Relaxed structures from a DFT study of interstitial H in amorphous In-Ga-Zn oxide (In:Ga:Zn = 5:1:6)

They can include metastable forms and reference structures, such as a clean host or a free molecule. Learned potentials proposed many of the starting structures, and made any amorphous part.

A periodic cell (Ga6HIn30O90Zn36, charge -1), relaxed in HSE06:
163
Lattice="12.7547 0 0 0 12.7547 0 0 0 12.7547" pbc="T T T"
In 7.526 11.343 0.012
Zn 12.47 8.419 0.059
In 1.282 11.698 0.054
O 7.456 0.661 0.209
In 8.865 2.328 0.235
O 1.991 1.085 0.306
Zn 4.66 10.178 0.384
O 1.012 4.392 0.531
Zn 10.403 5.98 0.465
Zn 9.762 9.359 0.573
O 6.976 3.251 0.737
In 11.891 3.255 0.943
O 3.171 11.412 1.083
O 6.921 7.272 1.439
Zn 2.99 4.473 1.543
In 6.454 5.129 1.484
O 9.095 11.034 1.485
O 9.967 7.678 1.63
O 3.613 8.64 1.599
O 6.221 10.045 1.643
O 12.603 12.211 1.639
O 4.752 1.193 1.69
O 0.358 7.693 1.731
In 10.371 12.713 1.826
Zn 0.663 5.684 2.028
In 6.779 1.115 2.085
In 0.937 1.467 2.177
O 11.556 5.165 2.207
O 8.975 1.688 2.31
O 4.753 4.715 2.552
In 5.385 8.381 2.612
O 2.37 2.922 2.759
O 8.133 5.038 2.772
O 2.385 5.951 2.85
Zn 7.712 10.457 2.88
Ga 2.954 11.244 2.876
In 8.414 7.078 3.042
In 11.525 7.854 3.107
In 2.032 8.039 3.051
In 4.388 2.642 3.344
O 1.615 10.07 3.366
O 7.193 12.258 3.474
O 1.899 12.687 3.547
O 6.46 2.516 3.599
In 12.674 11.374 3.574
In 8.392 3.195 3.741
O 11.254 9.8 3.67
O 10.683 12.576 3.834
H 11.907 2.183 4.018
Ga 11.262 4.918 4.046
O 6.156 6.949 3.965
O 4.334 10.821 3.982
O 0.066 1.889 4.094
O 8.203 8.952 4.061
In 4.156 5.836 4.325
O 10.254 6.547 4.276
O 3.695 7.937 4.378
Zn 8.721 0.113 4.533
Zn 1.465 3.402 4.516
O 10.293 3.467 4.49
O 0.379 7.68 4.537
Zn 5.539 12.275 4.548
O 4.279 1.084 4.797
O 0.166 4.805 4.836
O 3.547 3.99 4.98
Zn 9.723 9.887 4.967
Ga 2.583 0.48 5.185
O 8.378 1.775 5.519
Zn 12.673 9.278 5.577
In 3.505 9.702 5.609
O 12.696 11.299 5.707
Zn 11.07 12.336 5.79
In 6.472 7.686 5.862
O 9.237 11.537 5.926
Zn 0.51 6.341 5.992
O 1.89 1.94 6.073
Zn 10.103 2.43 6.194
Zn 10.05 7.109 6.173
O 10.815 8.916 6.31
O 5.494 9.43 6.252
O 2.963 11.814 6.369
O 6.238 12.481 6.36
Zn 3.616 2.866 6.534
O 1.683 9.316 6.59
O 5.013 6.355 6.667
O 8.162 6.865 6.79
O 11.26 1.1 6.914
In 6.738 1.734 6.899
O 6.556 3.776 6.955
O 11.557 6.269 7.027
Zn 0.34 1.823 7.269
Zn 8.147 4.834 7.261
Zn 1.245 11.268 7.311
Zn 7.837 11.692 7.263
Zn 4.512 12.485 7.349
O 9.765 3.89 7.382
O 1.739 6.552 7.586
O 4.671 1.618 7.819
Zn 3.592 7.145 7.754
Ga 11.272 4.735 7.897
O 0.031 3.648 8.118
O 3.466 3.929 8.144
Zn 5.732 9.821 8.139
Zn 10.892 9.059 8.182
O 0.59 0.126 8.312
In 5.453 4.935 8.318
Zn 1.165 8.381 8.27
O 7.588 10.182 8.392
Zn 1.779 4.795 8.547
O 7.474 0.639 8.577
O 4.01 8.892 8.61
Zn 11.362 12.641 8.562
Zn 8.006 7.228 8.867
O 4.835 11.451 8.976
O 7.623 5.322 9.129
O 1.393 10.294 9.151
O 10.782 10.823 9.156
Ga 4.013 2.445 9.375
O 9.623 8.142 9.396
O 12.337 8.307 9.37
O 4.305 6.3 9.495
O 10.898 5.039 9.746
O 10.637 1.147 9.834
Zn 1.552 0.241 9.966
Zn 8.765 1.025 9.968
In 3.278 10.395 10.023
O 2.403 1.972 10.055
Zn 12.372 3.72 10.116
O 5.135 3.783 10.101
In 8.816 9.997 10.083
Zn 4.945 8.001 10.157
O 6.822 8.074 10.152
In 6.191 12.468 10.156
Zn 11.027 7.089 10.359
O 1.389 4.594 10.455
In 12.431 10.182 10.47
In 9.004 4.61 10.621
O 8.147 11.912 10.752
O 5.039 1.311 10.913
O 8.143 2.724 10.941
O 2.758 12.031 11.181
O 12.733 12.245 11.189
Ga 11.564 0.9 11.376
In 4.075 5.394 11.361
O 12.534 2.466 11.541
O 4.125 9.155 11.493
In 6.061 2.948 11.723
Zn 0.89 5.843 11.85
O 9.04 6.321 11.775
In 1.886 2.893 11.874
O 11.933 6.668 12.039
O 11.135 9.562 12.007
In 7.322 7.426 12.083
O 8.204 9.416 12.083
O 5.535 11.607 12.058
O 5.984 5.688 12.206
O 2.62 6.58 12.198
O 1.166 9.651 12.17
O 3.743 3.696 12.553
Zn 2.668 8.407 12.607
In 4.04 0.365 12.668
O 10.372 0.84 12.735
O 10.17 3.974 12.689
